Relaxed point defects in Ba6ZnAl9 (P3m1)

Each is one defect in a periodic cell, named by the atoms that it adds and removes. Nearby atoms may have rearranged, and its site needn't be the most stable one. Unless it was free, the lattice is the bulk crystal's, which may come from another functional.

One interstitial H atom (Al27Ba18HZn3), relaxed in r2SCAN with the lattice free:
49
Lattice="-9.2429 -5.342 -0.0014 9.2429 -5.342 -0.0013 0 0.0039 14.3057" pbc="T T T"
Ba 0.171 -10.52 0.021
Ba 3.101 -5.575 0.016
Ba -3.212 -5.178 0.022
H -6.142 -4.805 0.378
Zn -6.142 -3.627 1.638
Ba 3.101 -1.835 1.654
Ba -0.074 -7.074 1.84
Ba -2.966 -1.732 1.842
Zn -3.057 -8.901 1.99
Zn 0.016 -3.559 1.991
Al -1.194 -9.888 3.535
Al 3.101 -7.14 3.514
Al -3.181 -6.815 3.537
Al 1.805 -4.657 3.522
Al 4.398 -4.657 3.522
Al -1.846 -4.546 3.537
Al 0.141 -1.473 3.538
Al -7.675 -4.485 3.579
Al -4.608 -4.485 3.579
Al -3.048 -8.909 5.214
Al 0.007 -3.567 5.216
Ba -0.002 -7.092 5.29
Ba 6.205 -7.092 5.29
Ba 3.101 -1.861 5.445
Al -6.142 -3.548 5.583
Ba 0.012 -10.566 7.125
Ba -3.053 -5.224 7.126
Ba 3.101 -5.54 7.224
Al 0.005 -7.115 8.71
Al -3.046 -1.773 8.711
Ba -3.098 -8.861 8.859
Ba 0.057 -3.519 8.86
Ba -6.142 -3.601 8.983
Al -6.142 -7.115 9.259
Al -0.095 -8.927 10.737
Al 1.558 -6.226 10.74
Al 4.644 -6.226 10.74
Al -1.495 -6.132 10.745
Al 7.697 -6.132 10.745
Al -4.17 -6 10.745
Al 3.101 -4.037 10.744
Al -2.945 -3.585 10.739
Al 1.13 -0.658 10.746
Al -6.142 -7.119 12.203
Ba -6.142 -3.583 12.464
Ba -3.086 -8.874 12.703
Ba 0.046 -3.532 12.704
Al 0.018 -7.132 12.765
Al -3.059 -1.79 12.766
